Relaxed structures: amorphous SiO2/HfO2 with an oxide layer of 50% Al and 50% Ce

Each slab has the added oxide between SiO2 below and HfO2 above. Learned potentials melted, quenched and relaxed it. DFT then relaxed only its middle, for up to 12 steps.

A slab (Al4Ce4Hf24O110Si24), relaxed in r2SCAN:
166
Lattice="10.5 0 0 0 10.5 0 0 0 29" pbc="T T F"
O 3.003 5.303 5.227
O 2.218 7.992 5.26
O 0.328 6.162 5.46
O 0.389 10.054 5.497
O 3.007 0.001 5.79
O 3.948 2.685 5.78
Si 1.937 6.441 5.765
O 8.006 0.011 5.918
O 5.602 4.932 6.007
O 9.13 8.247 5.986
Si 1.809 9.397 6.022
Si 4.059 4.326 6.073
O 8.254 5.712 6.224
Si 9.542 6.713 6.338
Si 9.46 9.825 6.281
Si 3.913 1.186 6.499
O 5.473 0.71 6.655
Si 6.841 5.403 7.004
Si 6.946 0.243 7.161
O 2.064 6.485 7.39
O 3.537 4.511 7.553
O 1.465 8.93 7.585
O 6.519 6.773 7.827
O 9.767 10.467 7.771
O 3.166 1.264 7.945
O 10.076 6.903 7.864
O 6.835 9.361 8.031
O 7.665 1.368 8.112
O 7.048 4.171 8.059
Si 1.074 7.456 8.225
Si 9.141 1.09 8.787
Si 6.793 7.977 8.886
O 10.055 2.446 9.023
Si 3.467 3.988 9.065
O 2.068 3.18 9.164
O 4.865 3.199 9.335
Si 2.852 0.588 9.398
Si 6.387 3.819 9.503
O 3.835 9.821 9.48
O 1.241 0.389 9.64
Si 0.611 3.304 9.849
O 1.22 7.339 9.832
O 8.13 7.707 9.777
O 0.262 4.855 10.042
O 5.649 8.189 10.026
O 9.036 0.321 10.189
O 3.345 5.099 10.238
O 6.224 5.301 10.201
O 6.13 0.315 10.542
O 7.23 2.888 10.468
Si 5.069 9.627 10.523
Si 0.634 6.211 10.846
O 2.933 1.202 11.008
Si 1.285 1.045 11.175
O 0.712 2.579 11.31
Si 8.438 7.562 11.363
Al 6.855 1.577 11.52
O 9.756 6.638 11.548
Si 6.057 5.706 11.738
Si 9.206 0.006 11.771
Si 3.279 5.309 11.852
O 1.732 5.888 12.043
O 0.324 0.156 12.13
O 4.546 6.384 12.098
O 7.144 6.877 12.134
O 8.767 8.968 12.059
O 4.534 9.596 12.076
O 8.185 0.991 12.483
O 6.107 4.478 12.73
O 5.482 1.748 12.808
O 3.497 4.101 12.873
Si 4.979 0.208 13.198
Al 5.022 3.43 13.701
O 8.736 3.474 13.65
O 6.167 9.93 13.986
Ce 0.142 4.319 14.13
O 3.697 0.342 14.202
O 10.093 6.347 14.434
Ce 5.43 7.287 14.418
O 1.013 2.423 14.494
O 3.168 7.85 14.667
Si 7.887 3.225 15.002
O 6.349 3.76 15.092
O 4.121 2.846 15.191
O 7.134 7.011 15.222
Al 3.416 9.455 15.307
Hf 2.473 1.735 15.502
O 7.76 1.665 15.454
O 4.417 5.786 15.641
O 8.57 9.28 15.828
Hf 7.037 10.394 15.782
O 8.8 4.165 16.012
O 1.429 4.836 15.955
Ce 9.253 7.312 16.05
O 2.042 10.266 15.969
Hf 2.502 6.551 16.149
O 5.01 9.217 16.127
O 0.817 7.821 16.648
Ce 5.045 4.033 17.064
O 2.463 2.508 17.342
O 3.197 7.869 17.567
O 6.375 0.043 17.741
O 6.766 5.528 17.72
O 10.465 0.097 17.819
O 3.09 5.308 17.862
O 10.21 5.588 17.86
Hf 1.542 9.445 17.887
Hf 8.476 4.314 18.008
Al 4.893 9.459 17.954
O 7.177 2.852 18.105
O 3.398 10.419 18.063
Hf 1.312 4.102 18.166
O 10.005 3.02 18.302
O 8.522 7.7 18.718
O 4.794 2.652 18.797
O 5.263 8.08 19.007
Hf 6.606 1.346 19.295
Hf 10.343 1.321 19.331
Hf 3.211 1.513 19.337
Hf 3.295 6.748 19.314
Hf 6.742 6.76 19.325
Hf 10.22 6.853 19.415
O 1.36 7.989 19.369
O 1.584 2.733 19.652
O 1.535 0.167 19.829
O 8.454 0.636 19.819
O 1.481 5.471 19.802
O 4.968 5.638 19.83
O 4.964 0.305 19.926
O 8.457 5.372 19.852
O 3.227 1.442 21.492
O 6.724 1.443 21.488
O 10.225 1.444 21.489
O 3.228 6.69 21.475
O 6.731 6.693 21.474
O 10.234 6.69 21.473
O 3.231 4.16 21.675
O 6.729 4.164 21.667
O 10.229 4.163 21.672
O 3.229 9.415 21.679
O 6.728 9.417 21.683
O 10.23 9.417 21.677
Hf 1.479 0.031 21.971
Hf 4.978 0.032 21.975
Hf 8.48 0.032 21.972
Hf 1.481 5.278 21.955
Hf 4.979 5.279 21.954
Hf 8.48 5.281 21.953
Hf 3.229 2.696 23.073
Hf 6.728 2.699 23.068
Hf 10.227 2.696 23.071
Hf 3.229 7.939 23.063
Hf 6.73 7.941 23.064
Hf 10.231 7.939 23.06
O 1.475 1.397 23.445
O 4.98 1.4 23.448
O 8.477 1.402 23.444
O 1.479 6.642 23.431
O 4.982 6.647 23.426
O 8.482 6.648 23.426
O 1.479 3.84 23.489
O 4.98 3.845 23.489
O 8.476 3.846 23.487
O 1.479 9.084 23.492
O 4.976 9.088 23.498
O 8.482 9.088 23.493

A slab (Al4Ce4Hf24O110Si24), relaxed in r2SCAN:
166
Lattice="10.5 0 0 0 10.5 0 0 0 29" pbc="T T F"
O 2.867 2.865 5.332
O 5.545 3.432 5.299
O 0.218 3.483 5.294
O 0.972 0.906 5.431
O 7.656 1.917 5.368
O 0.403 8.743 5.488
O 8.999 10.304 5.487
O 10.279 6.094 5.605
O 8.203 4.44 5.703
Si 1.363 2.436 5.821
Si 7.058 3.302 5.916
O 2.228 7.192 6.017
Si 0.024 10.211 6.009
Si 9.795 4.607 6.055
Si 7.805 0.562 6.232
Si 4.264 2.882 6.178
Si 0.621 7.326 6.228
O 6.435 10.212 6.228
O 4.045 9.175 6.478
O 4.459 1.349 6.707
Si 3.308 7.849 7.026
Si 5.028 10.358 7.011
O 4.31 6.599 7.316
O 1.403 2.57 7.442
O 4.238 3.925 7.436
O 6.815 3.069 7.486
O 0.079 10.281 7.646
O 10.083 4.404 7.666
O 8.265 0.832 7.777
O 2.075 5.135 7.847
O 0.199 7.421 7.812
Si 3.682 5.298 8.069
Si 1.043 3.939 8.242
O 2.537 8.238 8.415
O 5.268 10.115 8.59
Si 9.358 0.05 8.699
Si 6.613 3.592 9.017
O 6.236 5.213 9.024
Si 0.951 8.134 9.05
O 10.203 9.189 9.621
O 8.047 3.402 9.718
O 3.906 5.509 9.72
O 4.901 7.852 9.74
O 1.133 3.784 9.824
O 9.457 1.089 9.921
O 5.561 2.638 9.855
Si 5.376 6.284 9.958
Si 5.518 9.37 9.981
O 1.266 7.305 10.419
O 7.005 8.931 10.467
Si 8.618 2.247 10.714
O 5.076 0.088 10.969
Si 5.72 1.597 11.158
O 6.234 6.415 11.318
O 7.329 1.475 11.351
Ce 1.84 4.996 11.446
O 8.731 7.33 11.372
Si 7.215 7.747 11.615
O 9.538 3.013 11.754
O 0.035 5.671 12.225
Ce 0.019 7.999 12.192
O 5.035 2.216 12.465
O 2.882 3.599 12.5
O 2.72 0.974 12.986
O 6.856 8.216 13.087
Si 3.583 2.3 13.237
Hf 9.286 4.274 13.265
O 1.961 8.744 13.642
O 1.989 6.134 13.891
O 4.248 7.263 13.937
O 9.686 8.161 14.045
O 8.236 2.865 14.111
O 8.32 5.908 14.158
Al 2.219 10.424 14.268
O 0.349 3.895 14.351
Si 2.726 7.503 14.438
O 3.747 2.578 14.816
Ce 6.173 7.091 14.775
O 0.844 0.693 15.072
Si 9.193 6.992 15.09
Al 1.165 5.249 15.187
O 3.416 10.11 15.444
Si 7.722 2.782 15.643
O 6.241 3.395 15.722
O 5.688 8.805 15.722
O 10.454 6.327 15.763
Ce 0.205 2.27 16.098
Al 4.867 2.439 16.138
O 2.565 7.517 16.054
O 8.076 7.575 16.108
O 8.151 1.305 16.179
Si 4.714 9.93 16.331
O 8.682 3.835 16.497
O 1.758 4.287 16.494
O 5.387 0.846 16.601
O 4.375 2.993 17.764
O 4.234 9.293 17.799
O 6.522 6.061 17.855
O 9.748 1.927 17.999
Hf 2.709 7.885 18.047
O 9.283 9.437 18.022
O 3.619 5.983 18.115
O 9.113 6.045 18.145
O 6.793 9.488 18.067
Hf 7.924 0.699 18.213
O 1.827 2.169 18.204
Hf 2.743 4.109 18.223
O 7.051 2.565 18.306
Hf 7.782 4.464 18.277
Hf 7.893 7.793 18.252
O 1.709 9.701 18.294
Al 2.372 0.671 18.962
O 1.073 7.457 19.158
O 1.087 4.343 19.42
Hf 5.162 6.053 19.511
Hf 0.008 9.463 19.548
Hf 5.404 2.551 19.559
Hf 10.361 5.952 19.631
Hf 5.361 9.492 19.566
Hf 0.137 2.436 19.656
O 6.375 0.739 19.782
O 6.331 4.394 19.808
O 6.399 7.702 19.776
O 3.856 0.747 19.874
O 9.084 4.139 19.943
O 3.816 7.845 19.928
O 9.078 0.684 20.015
O 3.818 4.15 20.036
O 9.132 7.776 20.035
O 1.092 0.716 20.168
O 4.963 2.482 21.669
O 10.214 2.483 21.67
O 4.966 5.984 21.671
O 10.216 5.984 21.672
O 4.965 9.482 21.671
O 10.215 9.483 21.67
O 2.436 2.481 21.865
O 7.687 2.481 21.864
O 2.436 5.979 21.866
O 7.687 5.98 21.866
O 2.437 9.478 21.866
O 7.686 9.48 21.866
Hf 3.55 0.73 22.153
Hf 8.8 0.73 22.153
Hf 3.55 4.229 22.154
Hf 8.802 4.229 22.154
Hf 3.551 7.73 22.155
Hf 8.801 7.731 22.154
Hf 0.965 2.479 23.254
Hf 6.214 2.478 23.254
Hf 0.965 5.978 23.256
Hf 6.215 5.978 23.256
Hf 0.965 9.477 23.256
Hf 6.215 9.478 23.254
O 4.918 0.734 23.627
O 10.169 0.732 23.627
O 4.919 4.232 23.626
O 10.168 4.232 23.628
O 4.918 7.733 23.629
O 10.168 7.734 23.63
O 2.11 0.728 23.676
O 7.36 0.728 23.677
O 2.111 4.229 23.68
O 7.361 4.228 23.678
O 2.11 7.726 23.678
O 7.359 7.728 23.678

A slab (Al4Ce4Hf24O110Si24), relaxed in r2SCAN:
166
Lattice="10.5 0 0 0 10.5 0 0 0 29" pbc="T T F"
O 1.528 5.65 5.301
O 10.086 7.745 5.4
O 4.692 8.739 5.441
O 2.846 0.21 5.549
O 2.357 2.89 5.502
O 7.409 8.107 5.488
O 0.362 1.265 5.576
O 3.949 4.829 5.926
O 2.122 8.178 5.92
Si 0.961 7.053 5.982
O 8.904 10.155 5.97
Si 1.901 1.433 6.064
Si 2.369 4.428 6.056
Si 8.849 8.543 6.121
Si 3.306 9.261 6.148
O 8.444 2.309 6.201
O 6.804 4.389 6.214
Si 5.981 8.136 6.252
Si 9.491 1.085 6.421
Si 5.364 5.053 6.695
O 5.612 6.641 6.735
Si 8.04 3.655 7.025
O 9.398 4.539 7.277
O 1.598 4.3 7.511
O 0.579 6.617 7.499
O 6.166 9.104 7.56
O 1.927 1.31 7.697
O 8.875 8.168 7.695
O 3.611 9.394 7.748
O 9.86 1.13 8.009
Si 0.256 5.11 8.015
O 5.057 4.369 8.126
O 7.438 3.297 8.502
Si 4.966 9.235 8.639
Si 0.757 1.27 8.813
Si 6.098 3.851 9.257
Si 8.542 8.223 9.304
O 5.522 0.084 9.372
O 0.976 10.277 9.42
O 0.29 5.353 9.613
O 4.719 8.084 9.749
O 8.047 9.705 9.74
O 1.836 7.753 9.911
O 7.425 7.276 9.969
O 0.836 2.32 10.055
O 9.867 7.811 10.11
O 6.474 5.063 10.173
O 5.469 2.785 10.316
Si 0.576 6.791 10.36
Si 1.697 9.296 10.431
Si 6.74 10.33 10.438
O 3.206 9.839 10.886
Si 7.151 6.146 11.137
O 7.281 1.133 11.188
Si 4.475 8.8 11.197
O 5.897 9.488 11.569
Si 6.288 2.323 11.656
Si 0.868 2.625 11.689
O 8.515 5.615 11.814
O 0.899 6.45 11.897
O 0.902 9.342 11.854
O 1.754 3.984 12.094
O 9.911 2.955 12.231
O 6.015 6.522 12.225
O 7.13 3.389 12.435
O 1.852 1.584 12.498
O 3.861 8.064 12.475
O 5.218 1.74 12.745
Al 8.677 4.099 12.7
Si 1.565 5.425 12.923
O 3.169 5.537 13.219
Al 4.584 6.601 13.199
Ce 2.18 9.801 13.398
Ce 3.598 3.065 13.541
O 9.738 7.843 14.04
O 6.961 9.171 13.962
O 5.142 4.22 14.345
O 0.71 5.367 14.287
O 8.604 4.456 14.445
Al 8.693 9.144 14.406
O 9.069 0.345 14.6
O 3.906 0.571 14.614
Ce 6.199 0.615 14.734
O 2.319 8.192 14.711
O 4.917 7.089 14.848
O 1.171 0.598 15.14
Hf 9.502 6.247 15.12
O 7.409 6.394 15.216
Al 6.502 7.915 15.232
Hf 6.748 4.449 15.531
O 6.695 2.31 15.605
O 2.883 2.922 15.595
Si 10.163 0.842 15.693
O 8.136 8.62 16.005
O 9.932 2.39 16.14
Hf 3.51 7.75 16.232
O 5.4 9.041 16.189
Hf 2.911 0.745 16.38
O 2.94 5.868 17.001
O 2.62 9.429 17.021
O 10.088 10.367 17.019
Hf 2.315 3.872 17.204
O 8.273 4.282 17.198
O 5.93 5.353 17.225
O 9.684 6.765 17.169
Si 9.578 3.331 17.43
O 4.607 0.731 17.561
O 0.382 4.329 17.666
O 1.903 1.859 17.79
Hf 8.953 8.782 17.809
O 7.411 10.376 17.769
Hf 5.689 9.308 18.168
O 4.412 7.69 18.29
O 3.782 3.643 18.52
O 7.24 7.797 18.482
Hf 7.436 5.761 18.577
O 9.298 2.333 18.672
Hf 4.165 5.784 18.862
O 0.235 8.302 18.862
Ce 0.793 0.208 19.014
Hf 0.405 6.322 18.995
Hf 7.672 1.249 19.235
O 6.188 2.543 19.181
Hf 4.408 1.784 19.267
O 9.259 5.441 19.616
O 2.241 5.549 19.561
O 2.672 0.145 19.726
O 5.913 5.326 19.739
O 9.208 10.296 19.671
O 5.786 0.054 19.757
O 0.631 1.281 21.338
O 4.131 1.28 21.34
O 7.634 1.282 21.339
O 0.634 6.529 21.338
O 4.132 6.53 21.335
O 7.632 6.532 21.337
O 0.636 4.004 21.534
O 4.134 4.003 21.535
O 7.634 4.005 21.533
O 0.638 9.255 21.536
O 4.135 9.253 21.535
O 7.634 9.255 21.534
Hf 2.385 5.118 21.822
Hf 5.884 5.119 21.821
Hf 9.385 5.119 21.82
Hf 2.387 10.368 21.825
Hf 5.885 10.369 21.824
Hf 9.386 10.368 21.822
Hf 0.635 2.532 22.923
Hf 4.135 2.533 22.924
Hf 7.635 2.533 22.923
Hf 0.636 7.782 22.922
Hf 4.134 7.781 22.922
Hf 7.633 7.783 22.922
O 2.382 1.24 23.294
O 5.884 1.24 23.294
O 9.385 1.236 23.295
O 5.885 3.68 23.349
O 9.385 3.678 23.345
O 2.387 6.49 23.292
O 5.883 6.489 23.292
O 9.383 6.487 23.292
O 9.385 8.927 23.345
O 2.385 3.681 23.352
O 2.385 8.93 23.354
O 5.884 8.93 23.35

A slab (Al4Ce4Hf24O110Si24), relaxed in r2SCAN:
166
Lattice="10.5 0 0 0 10.5 0 0 0 29" pbc="T T F"
O 2.196 9.582 5.381
O 3.457 1.497 5.52
O 4.907 9.695 5.539
O 2.229 6.995 5.666
O 3.56 4.339 5.763
O 10.252 8.343 5.896
Si 3.481 10.419 5.951
Si 1.383 8.343 6.1
O 7.583 8.795 6.151
Si 3.714 2.834 6.45
Si 2.72 5.62 6.43
Si 6.082 9.27 6.616
O 9.355 0.16 6.736
O 10.402 2.577 6.661
O 1.267 4.969 6.75
Si 9.071 9.065 6.807
O 5.261 2.635 6.97
O 6.335 0.138 7.431
Si 0.986 3.529 7.425
Si 9.438 1.567 7.517
O 2.467 2.821 7.547
O 5.471 8.047 7.48
O 3.37 10.364 7.592
O 7.912 2.169 7.67
O 3.667 6.087 7.676
O 1.453 8.596 7.706
Si 6.341 1.71 7.786
O 9.073 8.654 8.396
Si 4.519 7.212 8.489
Si 2.511 9.425 8.609
O 0.241 3.894 8.798
O 10.253 1.353 8.911
O 9.43 6.233 9.136
O 3.45 8.221 9.2
O 5.93 1.816 9.358
O 5.119 6.371 9.702
Si 9.029 7.711 9.669
Si 0.097 5.239 9.794
O 1.792 10.089 9.824
O 1.56 5.909 9.995
O 7.525 7.926 10.32
Si 0.011 1.483 10.513
O 10.295 8.209 10.572
O 5.747 9.966 10.592
O 1.461 2.179 10.714
Si 5.633 1.097 10.758
O 3.418 3.929 10.779
Si 0.906 9.316 10.957
Ce 3.462 5.999 11.066
O 4.093 1.409 11.222
O 9.192 2.11 11.225
Si 6.354 8.604 11.242
O 10.063 4.991 11.35
O 0.038 0.094 11.368
Si 2.903 2.546 11.361
O 6.718 1.505 11.901
O 5.097 7.731 11.894
O 1.962 8.681 11.991
O 6.974 4.735 12.136
Si 8.241 1.611 12.455
O 8.872 7.129 12.552
Si 9.932 5.898 12.706
O 6.985 8.915 12.703
O 2.59 2.751 12.938
O 4.377 5.304 13.096
O 8.697 0.199 13.211
O 0.869 6.427 13.19
Ce 6.659 6.134 13.268
Al 8.676 8.711 13.336
Al 1.354 8.059 13.536
O 8.468 2.654 13.658
Ce 4.464 9.244 13.791
O 9.09 5.151 13.913
O 10.425 8.987 13.905
O 0.913 0.925 14.011
Si 2.106 1.857 14.186
O 3.502 0.887 14.312
O 0.484 3.651 14.283
Al 10.028 0.139 14.455
Si 9.401 3.668 14.492
O 2.837 8.272 14.459
Si 4.308 4.815 14.667
O 5.966 0.75 14.756
O 4.801 3.225 14.874
O 8.184 8.522 15.006
Si 4.688 1.642 15.207
O 2.835 5.108 15.186
O 5.481 5.743 15.339
O 5.567 8.718 15.428
Al 1.484 4.169 15.616
O 2.213 2.514 15.673
Hf 7.306 10.065 15.816
O 9.113 0.577 15.884
O 9.16 3.464 16.044
O 4.354 1.34 16.78
O 1.103 4.074 17.328
Ce 5.528 7.254 17.262
O 7.137 0.989 17.449
Hf 8.934 2.143 17.538
O 7.589 6.313 17.508
O 0.339 6.479 17.549
O 7.448 8.93 17.539
O 3.607 6.287 17.574
O 3.689 8.826 17.573
O 7.228 3.494 17.736
O 0.364 8.992 17.706
O 0.391 1.507 17.788
Hf 2.251 2.379 17.816
O 3.966 3.578 17.804
Hf 2.042 7.58 18.033
Hf 9.156 7.554 18.004
Hf 5.625 2.378 18.107
O 2.4 0.774 19.028
Hf 0.396 4.937 19.087
Hf 7.449 4.958 19.108
O 5.63 5.988 19.121
Hf 0.39 10.385 19.106
O 9.004 0.761 19.202
Hf 3.825 5.004 19.202
Hf 3.936 9.947 19.194
Hf 7.299 10.137 19.188
O 9.266 3.551 19.299
O 5.496 0.804 19.351
O 9.177 6.108 19.447
O 2.054 6.134 19.496
O 2.069 3.513 19.6
O 5.647 8.761 19.58
O 9.028 8.774 19.62
O 5.626 3.572 19.729
O 2.128 8.81 19.654
O 0.37 4.685 21.283
O 3.869 4.684 21.285
O 7.372 4.686 21.284
O 0.37 9.934 21.266
O 3.867 9.932 21.265
O 7.369 9.933 21.267
O 0.372 2.162 21.474
O 3.874 2.16 21.474
O 7.373 2.162 21.476
O 0.37 7.407 21.466
O 3.872 7.408 21.468
O 7.371 7.407 21.467
Hf 5.622 8.524 21.75
Hf 2.123 3.276 21.77
Hf 5.622 3.276 21.771
Hf 9.122 3.278 21.77
Hf 2.121 8.525 21.75
Hf 9.122 8.523 21.75
Hf 0.372 0.687 22.853
Hf 3.872 0.686 22.853
Hf 7.373 0.687 22.854
Hf 0.371 5.943 22.863
Hf 3.871 5.944 22.864
Hf 7.371 5.944 22.864
O 2.119 4.652 23.239
O 5.621 4.652 23.238
O 9.12 4.652 23.239
O 2.122 9.899 23.218
O 5.62 9.899 23.217
O 9.124 9.897 23.218
O 2.123 1.837 23.29
O 5.624 1.837 23.292
O 9.122 1.836 23.292
O 2.12 7.093 23.283
O 5.621 7.094 23.285
O 9.121 7.093 23.285

A slab (Al4Ce4Hf24O110Si24), relaxed in r2SCAN:
166
Lattice="10.5 0 0 0 10.5 0 0 0 29" pbc="T T F"
O 2.8 1.732 5.256
O 3.78 4.45 5.349
O 2.109 9.531 5.488
O 5.702 6.305 5.604
O 2.849 6.98 5.681
Si 3.501 2.99 6.038
Si 4.111 5.93 6
O 8.087 7.658 6.074
Si 2.239 0.499 6.186
Si 1.842 8.138 6.33
O 0.204 7.961 6.386
O 4.866 2.257 6.528
O 8.111 5.045 6.477
Si 7.133 6.383 6.476
O 0.777 1.049 6.613
O 9.102 10.183 6.591
Si 9.228 8.556 6.844
O 8.94 2.442 6.901
Si 9.775 1.052 7.201
O 2.535 3.349 7.303
O 3.264 0.193 7.468
Si 8.142 3.76 7.502
O 4.159 5.885 7.624
O 6.579 3.515 7.78
O 2.259 8.384 7.899
Si 5.511 2.351 8.002
O 6.653 6.576 8.018
O 4.837 8.443 8.032
O 8.918 8.432 8.434
Si 3.508 9.333 8.362
Si 5.133 6.892 8.467
O 6.283 1.079 8.648
O 9.939 0.973 8.82
Si 2.794 3.078 8.872
O 8.663 4.085 9.013
O 4.367 2.756 9.071
O 1.824 1.951 9.435
O 2.638 4.462 9.738
O 4.554 6.485 9.94
Si 8.377 8.594 9.934
O 3.638 9.764 9.919
Si 0.543 1.161 9.974
Si 6.913 0.892 10.136
O 7.908 10.137 10.137
O 0.968 10.165 10.429
Si 8.146 3.804 10.515
O 7.652 2.229 10.629
O 7.185 7.71 10.561
O 6.811 4.699 10.669
Si 3.525 5.436 10.695
O 9.689 8.171 10.791
O 5.633 0.587 11.129
O 10.435 1.945 11.247
Si 4.429 9.944 11.333
Si 0.182 9.206 11.471
O 9.206 4.281 11.601
O 2.501 6.265 11.617
O 4.464 4.555 11.696
O 5.069 8.547 11.776
Si 6.027 4.876 12.066
Si 6.506 7.852 12.068
O 1.291 8.414 12.324
O 9.775 10.204 12.378
O 3.613 0.042 12.589
O 6.23 6.364 12.638
Si 10.139 1.29 12.708
Si 1.765 6.918 12.894
O 6.469 3.721 13.098
Al 9.897 4.6 13.116
O 7.353 8.712 13.118
Ce 4.889 2.037 13.267
O 0.476 6.032 13.325
O 1.041 1.171 13.505
O 3.117 2.846 13.516
O 8.878 1.727 13.571
O 0.437 3.55 14.079
O 2.747 7.465 14.079
O 6.414 0.995 14.335
Ce 2.056 9.811 14.317
Al 1.765 2.504 14.62
O 8.816 4.563 14.553
O 0.047 9.216 14.649
Ce 8.196 10.156 14.55
Ce 7.393 3.111 15.232
O 5.147 3.157 15.386
Hf 0.257 4.891 15.729
O 2.117 1.077 15.767
O 2.142 3.831 15.829
O 4.36 5.921 15.829
Al 3.865 4.229 15.982
O 1.403 6.449 16.013
Al 3.025 7.144 15.98
O 9.311 6.444 16.114
O 8.333 1.461 16.244
Hf 0.027 8.078 16.334
O 2.116 8.845 16.275
O 8.652 9.284 16.449
O 10.101 4.28 17.536
Hf 1.905 0.423 17.733
O 4.046 4.337 17.74
O 7.078 4.497 17.663
O 3.763 7.412 17.652
O 6.999 7.128 17.771
O 0.192 9.605 17.8
Hf 8.936 0.412 17.924
O 3.972 10.375 17.918
O 0.163 1.566 18.047
Hf 5.264 6.051 17.997
Hf 8.728 5.987 18.079
O 0.009 7.006 18.132
O 6.762 10.31 18.081
Si 5.34 0.406 18.636
O 2.451 1.981 18.809
O 5.411 1.999 19.016
O 8.501 2.083 19.139
Hf 10.491 3.243 19.212
Hf 7.04 3.385 19.362
Hf 3.506 3.45 19.404
Hf 3.482 8.457 19.404
Hf 7.07 8.481 19.383
Hf 0.197 8.368 19.518
O 5.293 7.375 19.621
O 8.672 7.319 19.684
O 1.87 9.909 19.715
O 1.706 4.323 19.806
O 8.822 4.576 19.786
O 5.349 4.655 19.841
O 1.929 7.391 19.812
O 8.82 9.849 19.756
O 5.269 9.922 19.953
O 0.057 3.458 21.516
O 3.558 3.457 21.512
O 7.058 3.456 21.514
O 0.056 8.707 21.512
O 3.558 8.705 21.513
O 7.057 8.706 21.514
O 0.057 0.734 21.71
O 3.558 0.733 21.709
O 7.058 0.734 21.71
O 0.059 5.985 21.706
O 3.558 5.984 21.71
O 7.059 5.983 21.71
Hf 1.807 4.871 21.998
Hf 5.308 4.871 21.998
Hf 8.808 4.871 21.997
Hf 1.807 10.121 21.995
Hf 5.308 10.12 21.997
Hf 8.806 10.122 21.997
Hf 0.058 2.207 23.098
Hf 3.558 2.207 23.096
Hf 7.058 2.208 23.098
Hf 0.058 7.456 23.096
Hf 3.558 7.457 23.097
Hf 7.059 7.456 23.097
O 1.807 1.06 23.52
O 5.308 1.061 23.522
O 8.808 1.062 23.522
O 1.811 3.501 23.47
O 5.304 3.502 23.471
O 8.805 3.503 23.472
O 1.807 6.311 23.522
O 5.309 6.311 23.522
O 8.81 6.31 23.522
O 1.806 8.751 23.468
O 5.307 8.751 23.47
O 8.806 8.751 23.47
